Relaxed structures: P63/mmc ScAl3C3(0001) on P63mc GaN(0001)A

4 cells of ScAl3C3(0001) on 4 of GaN(0001)A, with [2-1-10] along [11-20]; the film is strained by −4.8% and −4.8% in the plane and +2.1% along its normal. The learned potential PET-MAD placed the film on the substrate, for up to three pairs of terminations. DFT then relaxed up to 6 Å on each side of the interface, with the rest of the substrate held and the rest of the film rigid, and the same atoms of each slab alone.

The interface (36 Al, 36 C, 36 Ga, 36 N and 12 Sc atoms), relaxed in r2SCAN+rVV10:
156
Lattice="6.3647 0 0 -3.1824 5.512 0 0 0 64" pbc="T T F"
Ga 3.207 3.675 7.405
N 3.183 3.672 9.338
N 1.587 0.918 9.485
N 4.774 0.918 9.484
N -0.002 3.671 9.485
Ga -0.001 1.836 9.878
Ga 3.182 1.805 9.929
Ga -1.565 4.608 9.931
Ga 1.565 4.607 9.928
N 0.001 1.837 11.942
N 3.183 1.847 11.938
N -1.599 4.588 11.939
N 1.6 4.588 11.937
Ga 1.589 0.92 12.51
Ga 4.778 0.92 12.51
Ga 0.001 3.671 12.51
Ga 3.183 3.675 12.534
N 1.591 0.919 14.494
N 4.774 0.919 14.494
N 0 3.675 14.494
N 3.182 3.675 14.494
Ga 0 1.837 15.133
Ga 3.182 1.837 15.133
Ga -1.591 4.593 15.133
Ga 1.591 4.593 15.133
N 0 1.837 17.085
N 3.182 1.837 17.085
N -1.591 4.593 17.085
N 1.591 4.593 17.085
Ga 1.591 0.919 17.724
Ga 4.774 0.919 17.724
Ga 0 3.675 17.724
Ga 3.182 3.675 17.724
N 1.591 0.919 19.677
N 4.774 0.919 19.677
N 0 3.675 19.677
N 3.182 3.675 19.677
Ga 0 1.837 20.316
Ga 3.182 1.837 20.316
Ga -1.591 4.593 20.316
Ga 1.591 4.593 20.316
N 0 1.837 22.268
N 3.182 1.837 22.268
N -1.591 4.593 22.268
N 1.591 4.593 22.268
Ga 1.591 0.919 22.907
Ga 4.774 0.919 22.907
Ga 0 3.675 22.907
Ga 3.182 3.675 22.907
N 1.591 0.919 24.86
N 4.774 0.919 24.86
N 0 3.675 24.86
N 3.182 3.675 24.86
Ga 0 1.837 25.498
Ga 3.182 1.837 25.498
Ga -1.591 4.593 25.498
Ga 1.591 4.593 25.498
N -0.023 1.818 27.447
N 3.204 1.818 27.447
N 1.591 4.64 27.416
N -1.592 4.592 27.538
Ga 0.104 3.632 28.031
Ga 3.077 3.632 28.031
Ga 1.59 1.005 28.068
Ga 4.773 0.904 28.257
Ga -1.593 4.519 29.765
N 0.065 3.73 29.963
N 3.115 3.73 29.962
N 1.59 0.933 30.061
N 4.773 0.974 30.188
Ga -0.026 2.044 30.799
Ga 3.206 2.044 30.798
Sc 0.14 5.109 31.651
Sc 3.039 5.109 31.651
C 0 1.586 32.755
C 3.179 1.586 32.755
C -1.593 4.408 32.95
C 1.589 4.418 33.123
Al 1.589 0.811 33.548
Al 4.772 0.877 33.612
Al -0.032 3.324 33.58
Al 3.211 3.324 33.58
Al 1.59 4.407 35.347
Al -1.593 4.406 35.453
C 1.59 0.736 35.628
C 4.772 0.74 35.645
C -0.001 3.479 35.644
C 3.18 3.479 35.644
Al 0.002 1.65 35.782
Al 3.176 1.65 35.783
Al 1.589 0.727 37.68
Al 4.771 0.727 37.68
Al -0.003 3.483 37.68
Al 3.18 3.483 37.68
C -0.002 1.647 38.43
C 3.18 1.647 38.43
C -1.594 4.403 38.43
C 1.589 4.403 38.43
Sc 1.589 2.565 39.897
Sc 4.771 2.565 39.897
Sc -0.003 5.321 39.897
Sc 3.18 5.321 39.897
C 1.589 0.729 41.363
C 4.771 0.729 41.363
C -0.003 3.484 41.363
C 3.18 3.484 41.363
Al -0.002 1.646 42.113
Al 3.18 1.646 42.113
Al -1.593 4.402 42.113
Al 1.589 4.402 42.113
Al 1.589 0.726 44.155
Al 4.771 0.726 44.155
C -0.002 1.645 44.155
C 3.18 1.645 44.155
Al -0.002 3.482 44.155
Al 3.18 3.482 44.155
C -1.594 4.401 44.155
C 1.589 4.401 44.155
Al -0.002 1.647 46.196
Al 3.18 1.647 46.196
Al -1.593 4.403 46.196
Al 1.589 4.403 46.196
C 1.588 0.727 46.944
C 4.771 0.727 46.944
C -0.003 3.483 46.944
C 3.18 3.483 46.944
Sc 1.589 2.565 48.412
Sc 4.772 2.565 48.412
Sc -0.002 5.321 48.412
Sc 3.18 5.321 48.412
C -0.003 1.646 49.879
C 3.179 1.646 49.879
C -1.594 4.402 49.879
C 1.588 4.402 49.879
Al 1.587 0.728 50.631
Al 4.769 0.728 50.631
Al -0.004 3.484 50.631
Al 3.178 3.484 50.631
Al -0.004 1.634 52.606
Al 3.179 1.634 52.606
C -0.005 3.478 52.621
C 3.177 3.478 52.621
C 1.588 0.739 52.721
C 4.77 0.739 52.721
Al -1.597 4.415 52.829
Al 1.586 4.415 52.829
Al -0.005 3.456 54.607
Al 3.178 3.456 54.607
Al 1.588 0.671 54.933
Al 4.77 0.671 54.933
C -1.596 4.297 55.21
C 1.587 4.297 55.21
C -0.004 1.726 55.655
C 3.178 1.726 55.655
Sc -1.597 2.798 56.645
Sc 1.586 2.798 56.645

The strained slab of P63/mmc ScAl3C3(0001) alone (36 Al, 36 C and 12 Sc atoms), relaxed in r2SCAN+rVV10:
84
Lattice="6.3647 0 0 -3.1824 5.512 0 0 0 38.4" pbc="T T F"
Sc -0.002 5.388 6.674
Sc -0.002 0.083 6.837
C 3.181 1.595 7.825
C -1.594 4.488 7.798
C 1.59 4.488 7.798
C -0.002 1.565 8.296
Al -0.002 3.449 8.533
Al 3.181 3.401 8.469
Al 1.695 0.796 8.749
Al 4.666 0.796 8.749
Al -0.002 1.643 10.473
C 3.181 3.489 10.645
C -0.002 3.488 10.692
Al -1.591 4.4 10.715
Al 1.587 4.4 10.714
C 1.6 0.728 10.765
C 4.761 0.728 10.765
Al 3.181 1.663 10.847
Al 1.588 0.731 12.764
Al 4.771 0.731 12.764
Al -0.003 3.486 12.764
Al 3.179 3.486 12.764
C -0.003 1.651 13.514
C 3.18 1.651 13.514
C -1.594 4.407 13.514
C 1.588 4.407 13.514
Sc 1.588 2.568 14.982
Sc 4.771 2.568 14.982
Sc -0.003 5.324 14.982
Sc 3.179 5.324 14.982
C 1.588 0.732 16.447
C 4.771 0.732 16.447
C -0.003 3.488 16.447
C 3.179 3.488 16.447
Al -0.002 1.65 17.198
Al 3.18 1.65 17.198
Al -1.593 4.406 17.198
Al 1.589 4.406 17.198
Al 1.589 0.73 19.24
Al 4.771 0.73 19.24
C -0.003 1.649 19.239
C 3.18 1.649 19.239
Al -0.003 3.486 19.24
Al 3.18 3.486 19.24
C -1.594 4.405 19.239
C 1.588 4.405 19.239
Al -0.003 1.65 21.28
Al 3.18 1.65 21.28
Al -1.594 4.406 21.28
Al 1.589 4.406 21.28
C 1.588 0.731 22.028
C 4.771 0.731 22.028
C -0.003 3.486 22.028
C 3.179 3.486 22.028
Sc 1.589 2.569 23.496
Sc 4.771 2.569 23.496
Sc -0.002 5.325 23.496
Sc 3.18 5.325 23.496
C -0.004 1.649 24.963
C 3.179 1.649 24.963
C -1.595 4.405 24.963
C 1.588 4.405 24.963
Al 1.587 0.731 25.715
Al 4.769 0.731 25.715
Al -0.004 3.487 25.715
Al 3.178 3.487 25.715
Al -0.004 1.637 27.69
Al 3.178 1.637 27.69
C -0.006 3.481 27.705
C 3.176 3.481 27.705
C 1.587 0.742 27.805
C 4.769 0.742 27.805
Al -1.597 4.418 27.913
Al 1.585 4.418 27.913
Al -0.005 3.459 29.692
Al 3.177 3.459 29.692
Al 1.587 0.674 30.017
Al 4.77 0.674 30.017
C -1.596 4.3 30.294
C 1.586 4.3 30.294
C -0.004 1.73 30.739
C 3.178 1.73 30.739
Sc -1.597 2.801 31.73
Sc 1.586 2.801 31.73

The interface (36 Al, 36 C, 36 Ga, 36 N and 12 Sc atoms), relaxed in r2SCAN+rVV10:
156
Lattice="6.3647 0 0 -3.1824 5.512 0 0 0 64" pbc="T T F"
N 1.593 0.886 7.412
N -0.026 3.689 7.414
N 3.21 3.69 7.412
Ga 0.217 1.96 8.02
Ga 2.969 1.961 8.018
Ga 1.592 4.343 8.019
Ga -1.589 4.594 7.957
N -0.011 1.831 9.953
N 3.195 1.831 9.952
N -1.59 4.594 9.976
N 1.592 4.606 9.952
Ga 1.593 0.893 10.587
Ga 4.774 0.918 10.585
Ga -0.022 3.688 10.586
Ga 3.207 3.688 10.587
N 1.591 0.919 12.535
N 4.774 0.919 12.535
N 0 3.675 12.535
N 3.182 3.675 12.535
Ga 0 1.837 13.174
Ga 3.182 1.837 13.174
Ga -1.591 4.593 13.174
Ga 1.591 4.593 13.174
N 0 1.837 15.127
N 3.182 1.837 15.127
N -1.591 4.593 15.127
N 1.591 4.593 15.127
Ga 1.591 0.919 15.766
Ga 4.774 0.919 15.766
Ga 0 3.675 15.766
Ga 3.182 3.675 15.766
N 1.591 0.919 17.718
N 4.774 0.919 17.718
N 0 3.675 17.718
N 3.182 3.675 17.718
Ga 0 1.837 18.357
Ga 3.182 1.837 18.357
Ga -1.591 4.593 18.357
Ga 1.591 4.593 18.357
N 0 1.837 20.309
N 3.182 1.837 20.309
N -1.591 4.593 20.309
N 1.591 4.593 20.309
Ga 1.591 0.919 20.948
Ga 4.774 0.919 20.948
Ga 0 3.675 20.948
Ga 3.182 3.675 20.948
N 1.591 0.919 22.901
N 4.774 0.919 22.901
N 0 3.675 22.901
N 3.182 3.675 22.901
Ga 0 1.837 23.54
Ga 3.182 1.837 23.54
Ga -1.591 4.593 23.54
Ga 1.591 4.593 23.54
N 1.587 4.587 25.449
N 0.015 1.82 25.502
N 3.155 1.832 25.515
N -1.607 4.608 25.516
Ga 4.766 0.9 26.073
Ga 0.005 3.677 26.073
Ga 3.155 3.682 26.122
Ga 1.586 0.913 26.227
N 4.761 0.876 27.978
N 0.019 3.679 27.98
N 3.109 3.703 28.07
N 1.588 0.906 28.389
Ga -0.131 1.897 28.732
Ga 3.313 1.911 28.763
Ga -1.597 4.419 28.755
Ga 1.524 4.614 28.761
N -1.501 2.667 30.068
Sc 4.554 1.027 31.508
Sc -0.394 3.69 31.64
C 1.361 4.595 32.728
C 3.024 1.766 32.776
C -0.259 1.849 32.926
C -1.693 4.522 33.158
Al 1.486 2.707 33.401
Al 3.024 5.432 33.406
Al 3.009 0.056 33.619
Al 4.442 2.697 33.651
Al -0.181 1.802 35.367
Al -1.766 4.567 35.369
C 1.402 2.726 35.597
Al 1.43 4.56 35.582
C 3.009 5.486 35.628
Al 2.986 1.808 35.692
C 4.588 2.718 35.671
C -0.165 5.481 35.664
Al 1.408 2.725 37.662
Al 4.591 2.725 37.662
Al -0.183 5.481 37.662
Al 3 5.481 37.662
C -0.184 1.807 38.412
C 2.998 1.807 38.412
C -1.775 4.563 38.412
C 1.407 4.563 38.412
Sc 1.408 0.888 39.88
Sc 4.59 0.888 39.88
Sc -0.183 3.644 39.88
Sc 2.999 3.644 39.88
C 1.407 2.726 41.346
C 4.589 2.726 41.346
C -0.184 5.482 41.346
C 2.998 5.482 41.346
Al -0.183 1.807 42.096
Al 2.999 1.807 42.096
Al -1.775 4.563 42.096
Al 1.408 4.563 42.096
C -0.183 1.806 44.137
C 3 1.806 44.137
Al 1.409 2.725 44.138
Al 4.592 2.725 44.138
C -1.774 4.562 44.137
C 1.409 4.562 44.137
Al -0.182 5.481 44.138
Al 3 5.481 44.138
Al -0.184 1.807 46.178
Al 2.999 1.807 46.178
Al -1.775 4.563 46.178
Al 1.407 4.563 46.178
C 1.408 2.725 46.927
C 4.591 2.725 46.927
C -0.183 5.481 46.927
C 2.999 5.481 46.927
Sc 1.408 0.889 48.395
Sc 4.59 0.889 48.395
Sc -0.183 3.645 48.395
Sc 2.999 3.645 48.395
C -0.183 1.806 49.861
C 2.999 1.806 49.861
C -1.775 4.562 49.861
C 1.408 4.562 49.861
Al 1.407 2.724 50.613
Al 4.589 2.724 50.613
Al -0.184 5.48 50.613
Al 2.998 5.48 50.613
Al 3.009 1.799 52.588
C 1.411 2.72 52.604
Al -1.764 4.556 52.588
C 3.003 5.476 52.604
C 4.58 2.73 52.704
C -0.194 5.486 52.704
Al -0.196 1.81 52.811
Al 1.396 4.566 52.811
Al 1.431 2.71 54.59
Al 3.022 5.466 54.59
Al 4.639 2.696 54.916
Al -0.135 5.452 54.916
C -0.093 1.752 55.192
C 1.498 4.508 55.192
C 2.929 1.845 55.638
C -1.844 4.601 55.638
Sc 1.205 1.002 56.628
Sc 2.796 3.758 56.628
